Relaxed surfaces of YHoLi2Te4 (P2/m)

Miller indices refer to the conventional cell with roughly a = 14.3 Å, b = 4.3 Å, c = 7.5 Å, beta = 100.5°. A slab's termination, or an adsorbate's site, needn't be the most stable one. Unless it was free, the lattice is the bulk crystal's, which may come from another functional.

A (31-1) slab (8 Ho, 16 Li, 32 Te and 8 Y atoms), relaxed in r2SCAN with the first 32 atoms held:
64
Lattice="8.6481 0 0 -0.2267 17.2853 0 0 0 24.9117" pbc="T T F"
Li 8.37 13.098 10.747
Y 0 0 10.917
Li 4.324 0 10.917
Te 2.133 2.135 10.935
Te 6.462 2.185 10.903
Ho 4.177 4.316 10.857
Te 2.032 6.455 10.905
Te 6.374 6.454 10.918
Li -0.113 8.643 10.917
Y 4.211 8.643 10.917
Te 2.048 10.831 10.917
Te 6.389 10.83 10.93
Te 1.96 15.1 10.932
Te 6.288 15.15 10.9
Ho 4.245 12.969 10.978
Li 0.051 4.188 11.088
Li 6.18 15.26 13.823
Ho 1.986 6.479 13.933
Te 4.324 0.027 13.977
Li 2.134 2.163 13.994
Y 6.458 2.163 13.994
Te -0.057 4.298 14.012
Te 4.271 4.348 13.98
Te 4.184 8.617 13.994
Te 8.49 8.618 13.981
Y 2.02 10.806 13.994
Li 6.345 10.806 13.994
Te -0.143 12.994 13.994
Te 4.199 12.993 14.007
Te 8.418 17.263 14.009
Ho 2.055 15.132 14.055
Li 6.509 6.351 14.165
Te 8.464 4.277 7.463
Te 8.461 13.041 7.625
Te 4.103 17.274 7.56
Te 4.273 4.295 7.834
Te -0.099 8.687 7.756
Te 4.304 8.668 7.793
Te 0.007 0.009 7.863
Ho 6.428 2.151 7.927
Te 4.133 12.928 7.887
Y 2.013 15.124 7.946
Li 1.736 6.403 7.985
Y 6.477 6.493 7.967
Ho 6.464 10.811 7.997
Li 1.814 10.994 8.037
Li 2.194 2.003 8.099
Li 6.22 15.145 8.07
Li 4.264 0.16 16.812
Li 0.011 4.303 16.842
Li 4.417 8.454 16.875
Ho 8.416 8.637 16.915
Li 4.495 13.046 16.927
Y 8.403 12.955 16.945
Ho 0.03 0.012 16.985
Te 6.451 2.154 17.049
Y 4.218 4.324 16.966
Te 2.098 6.52 17.025
Te 1.927 10.78 17.119
Te 1.959 15.153 17.078
Te 6.33 10.761 17.156
Te 6.418 6.407 17.287
Te 2.128 2.174 17.352
Te 6.416 15.171 17.449

A (001) slab (8 Ho, 16 Li, 32 Te and 8 Y atoms), relaxed in r2SCAN:
64
Lattice="8.7043 0 0 0 14.39 0 0 0 30.0276" pbc="T T F"
Li 2.167 1.419 8.128
Li 0.011 8.326 8.333
Te 6.54 10.001 8.546
Te 4.388 2.741 8.563
Te 8.683 2.791 8.583
Te 2.161 10.029 8.554
Li 2.217 4.184 9.548
Li 6.5 4.193 9.521
Ho 4.375 11.68 9.739
Ho 8.681 11.706 9.794
Te 2.186 13.805 10.217
Te 6.517 13.782 10.286
Te 8.703 6.55 10.409
Te 4.355 6.529 10.462
Y 4.365 1.475 11.171
Y 8.69 1.471 11.168
Y 2.207 8.466 11.299
Y 6.498 8.461 11.305
Te 2.173 3.348 12.338
Te 6.532 3.364 12.32
Te 4.348 10.477 12.342
Te 0.004 10.442 12.369
Li 6.538 12.87 13.239
Ho 0.009 5.32 13.337
Ho 4.343 5.335 13.318
Li 2.166 12.83 13.361
Te 0.006 0.122 14.011
Te 4.346 0.116 14.016
Te 2.168 7.288 14.135
Te 6.537 7.282 14.133
Li 2.178 2.09 15.021
Li 6.53 2.064 15.007
Li 0 9.263 15.019
Li 4.352 9.281 15.009
Te 2.185 11.262 15.895
Te 6.52 11.257 15.893
Te 4.358 4.033 16.016
Te 8.698 4.038 16.012
Li 6.518 5.714 16.667
Ho 4.362 13.224 16.691
Ho 8.695 13.209 16.709
Li 2.186 5.674 16.788
Te 2.18 0.791 17.707
Te 6.525 0.806 17.689
Te 4.356 8.103 17.659
Te 8.7 8.067 17.685
Y 2.146 10.083 18.723
Y 6.559 10.078 18.729
Y 0.012 2.679 18.857
Y 4.338 2.683 18.86
Te 0.002 12.015 19.565
Te 4.351 11.994 19.618
Te 2.164 4.762 19.742
Te 6.538 4.74 19.811
Ho 4.329 6.838 20.234
Ho 0.023 6.864 20.289
Li 2.148 14.351 20.506
Li 6.57 14.361 20.479
Te 4.33 1.364 21.445
Te 0.036 1.413 21.465
Te 2.188 8.543 21.482
Te 6.513 8.515 21.474
Li 4.363 10.218 21.695
Li 6.519 2.736 21.899

A (101) slab (4 Ho, 8 Li, 16 Te and 4 Y atoms), relaxed in r2SCAN with the first 16 atoms held:
32
Lattice="4.3522 0 0 0 17.4005 0 0 0 24.5563" pbc="T T F"
Te 0 0.007 10.735
Li 2.176 2.424 10.755
Te 0 4.382 10.756
Li 2.176 6.532 10.774
Te 0 8.682 10.792
Li 2.176 10.641 10.793
Te 0 13.057 10.813
Y 2.176 15.232 10.774
Ho 0 4.273 13.743
Li 0 0.009 13.811
Te 2.176 2.166 13.76
Te 2.176 6.514 13.831
Y 0 8.71 13.811
Te 2.176 10.905 13.79
Ho 0 13.146 13.878
Te 2.176 15.253 13.861
Te 2.176 2.244 7.34
Te 2.176 6.52 7.339
Te 2.176 10.737 7.464
Te 2.176 15.395 7.567
Ho 0 0.017 7.861
Y 0 4.394 7.896
Ho 0 8.756 7.952
Li 0 12.591 8.071
Li 2.176 7.058 16.724
Te 0 8.771 16.749
Li 2.176 10.899 16.726
Y 2.176 2.067 16.75
Te 0 4.269 16.768
Te 0 13.064 16.795
Li 2.176 14.979 16.812
Te 0 0.015 16.929

A (10-1) slab (4 Ho, 8 Li, 16 Te and 4 Y atoms), relaxed in r2SCAN with the first 16 atoms held:
32
Lattice="4.3522 0 0 0 14.9355 0 0 0 31.08" pbc="T T F"
Ho 0 7.599 12.872
Y 2.176 3.86 12.982
Li 2.176 11.328 12.982
Ho 0 0.121 13.091
Te 0 5.157 14.728
Te 2.176 8.831 14.746
Te 0 12.564 14.741
Te 2.176 1.362 14.795
Li 2.176 13.703 16.334
Li 0 2.657 16.519
Y 0 10.125 16.519
Li 2.176 6.547 16.705
Te 2.176 3.953 18.244
Te 0 0.157 18.311
Te 0 7.686 18.298
Te 2.176 11.419 18.293
Te 2.176 11.574 7.731
Y 0 12.448 9.51
Li 2.176 9.611 9.642
Li 0 4.992 10.196
Te 2.176 6.419 11.069
Te 0 2.59 11.241
Te 2.176 13.926 11.225
Te 0 10.078 11.29
Ho 0 5.107 19.735
Y 2.176 1.427 20.178
Li 2.176 9.315 20.162
Ho 0 12.644 20.257
Te 0 3.019 21.748
Te 0 10.078 21.824
Te 2.176 13.9 21.928
Li 2.176 11.278 22.823
